Relaxed surfaces of ZrHf5N6 (P63/mcm)

Miller indices refer to the conventional cell with roughly a = 5.5 Å, c = 10.9 Å. A slab's termination, or an adsorbate's site, needn't be the most stable one. Unless it was free, the lattice is the bulk crystal's, which may come from another functional.

A (11-20) slab (40 Hf, 48 N and 8 Zr atoms), relaxed in RPBE:
96
Lattice="9.6329 0 0 0 10.7917 0 0 0 27.0615" pbc="T T F"
Hf 1.608 8.094 7.754
Hf 4.816 8.094 7.751
Hf 8.024 8.094 7.754
N 0 6.663 8.416
N 3.189 6.666 8.392
N 6.444 6.666 8.392
N 0 9.525 8.416
N 3.189 9.522 8.392
N 6.444 9.522 8.392
Zr 4.816 5.489 9.432
Zr 4.816 10.698 9.432
Hf 1.606 5.488 9.459
Hf 8.027 5.488 9.459
Hf 1.606 10.7 9.459
Hf 8.027 10.7 9.459
N 0 1.264 10.217
N 0 4.132 10.217
N 3.189 1.265 10.257
N 6.444 1.265 10.257
N 3.189 4.131 10.257
N 6.444 4.131 10.257
Hf 3.217 8.094 10.345
Hf 6.416 8.094 10.345
Hf 0 8.094 10.352
Hf 1.595 2.698 11.083
Hf 4.816 2.698 11.071
Hf 8.038 2.698 11.083
N 1.629 6.69 11.228
N 8.004 6.69 11.228
N 1.629 9.498 11.228
N 8.004 9.498 11.228
N 4.816 6.691 11.257
N 4.816 9.497 11.257
Zr 0 0.029 12.171
Hf 3.213 0.033 12.167
Hf 6.42 0.033 12.167
Zr 0 5.366 12.171
Hf 3.213 5.363 12.167
Hf 6.42 5.363 12.167
N 4.816 1.325 13.005
N 4.816 4.071 13.005
N 1.629 1.322 13.051
N 8.004 1.322 13.051
N 1.629 4.074 13.051
N 8.004 4.074 13.051
Hf 1.597 8.094 13.112
Hf 4.816 8.094 13.124
Hf 8.036 8.094 13.112
Hf 0 2.698 13.937
Hf 3.219 2.698 13.95
Hf 6.414 2.698 13.95
N 3.187 6.718 14.01
N 6.445 6.718 14.01
N 3.187 9.469 14.01
N 6.445 9.469 14.01
N 0 6.721 14.057
N 0 9.466 14.057
Hf 1.604 5.429 14.894
Zr 4.816 5.425 14.89
Hf 8.029 5.429 14.894
Hf 1.604 10.758 14.894
Zr 4.816 10.762 14.89
Hf 8.029 10.758 14.894
N 0 1.295 15.805
N 3.188 1.294 15.833
N 6.445 1.294 15.833
N 0 4.101 15.805
N 3.188 4.102 15.833
N 6.445 4.102 15.833
Hf 0 8.094 15.99
Hf 3.221 8.094 15.978
Hf 6.412 8.094 15.978
Hf 1.6 2.698 16.717
Hf 4.816 2.698 16.709
Hf 8.033 2.698 16.717
N 1.627 6.66 16.805
N 4.816 6.66 16.845
N 8.006 6.66 16.805
N 1.627 9.527 16.805
N 4.816 9.528 16.845
N 8.006 9.527 16.805
Zr 0 0.093 17.63
Hf 3.21 0.092 17.603
Hf 6.422 0.092 17.603
Zr 0 5.303 17.63
Hf 3.21 5.304 17.603
Hf 6.422 5.304 17.603
N 4.816 1.267 18.645
N 4.816 4.129 18.645
N 1.627 1.27 18.67
N 8.006 1.27 18.67
N 1.627 4.126 18.67
N 8.006 4.126 18.67
Hf 0 2.698 19.31
Hf 3.208 2.698 19.307
Hf 6.425 2.698 19.307

A (11-20) slab with O added as an adsorbate (40 Hf, 48 N, 1 O and 8 Zr atoms), relaxed in RPBE with the first 48 atoms held:
97
Lattice="9.6329 0 0 0 10.7917 0 0 0 27.0615" pbc="T T F"
Hf 1.608 8.094 6.504
Hf 4.816 8.094 6.501
Hf 8.024 8.094 6.504
N 3.189 6.666 7.142
N 6.444 6.666 7.142
N 3.189 9.522 7.142
N 6.444 9.522 7.142
N 0 6.663 7.166
N 0 9.525 7.166
Hf 1.606 5.488 8.209
Zr 4.816 5.489 8.182
Hf 8.027 5.488 8.209
Hf 1.606 10.7 8.209
Zr 4.816 10.698 8.182
Hf 8.027 10.7 8.209
N 0 1.264 8.967
N 3.189 1.265 9.007
N 6.444 1.265 9.007
N 0 4.132 8.967
N 3.189 4.131 9.007
N 6.444 4.131 9.007
Hf 0 8.094 9.102
Hf 3.217 8.094 9.095
Hf 6.416 8.094 9.095
Hf 1.595 2.698 9.833
Hf 4.816 2.698 9.821
Hf 8.038 2.698 9.833
N 1.629 6.69 9.978
N 4.816 6.691 10.007
N 8.004 6.69 9.978
N 1.629 9.498 9.978
N 4.816 9.497 10.007
N 8.004 9.498 9.978
Zr 0 0.029 10.921
Hf 3.213 0.033 10.917
Hf 6.42 0.033 10.917
Zr 0 5.366 10.921
Hf 3.213 5.363 10.917
Hf 6.42 5.363 10.917
N 1.629 1.322 11.801
N 4.816 1.325 11.755
N 8.004 1.322 11.801
N 1.629 4.074 11.801
N 4.816 4.071 11.755
N 8.004 4.074 11.801
Hf 1.597 8.094 11.862
Hf 4.816 8.094 11.874
Hf 8.036 8.094 11.862
Hf 0 2.698 12.694
Hf 3.219 2.698 12.701
Hf 6.414 2.698 12.701
N 0 6.719 12.809
N 3.187 6.716 12.766
N 6.446 6.717 12.766
N 0 9.468 12.808
N 3.187 9.471 12.766
N 6.446 9.471 12.766
Hf 1.601 5.427 13.647
Zr 4.816 5.424 13.638
Hf 8.032 5.427 13.647
Hf 1.601 10.76 13.647
Zr 4.816 10.763 13.638
Hf 8.032 10.76 13.647
N 0 1.3 14.559
N 3.184 1.292 14.58
N 6.449 1.292 14.58
N 0 4.096 14.559
N 3.184 4.104 14.58
N 6.449 4.104 14.58
Hf 0 8.094 14.743
Hf 3.222 8.093 14.732
Hf 6.411 8.094 14.732
Hf 4.817 2.698 15.438
Hf 1.592 2.698 15.487
Hf 8.04 2.698 15.487
N 1.621 6.657 15.561
N 4.816 6.654 15.599
N 8.012 6.657 15.561
N 1.621 9.53 15.56
N 4.817 9.533 15.599
N 8.012 9.53 15.56
Zr 0 0.094 16.389
Hf 3.2 0.109 16.35
Hf 6.433 0.109 16.351
Zr 0 5.302 16.389
Hf 3.2 5.287 16.351
Hf 6.433 5.287 16.351
N 4.817 1.267 17.271
N 4.817 4.128 17.271
N 1.632 1.273 17.443
N 8.001 1.272 17.444
N 1.631 4.121 17.443
N 8.001 4.121 17.442
Hf 0 2.697 18.052
Hf 3.334 2.697 18.181
Hf 6.299 2.697 18.182
O 4.816 2.697 19.571
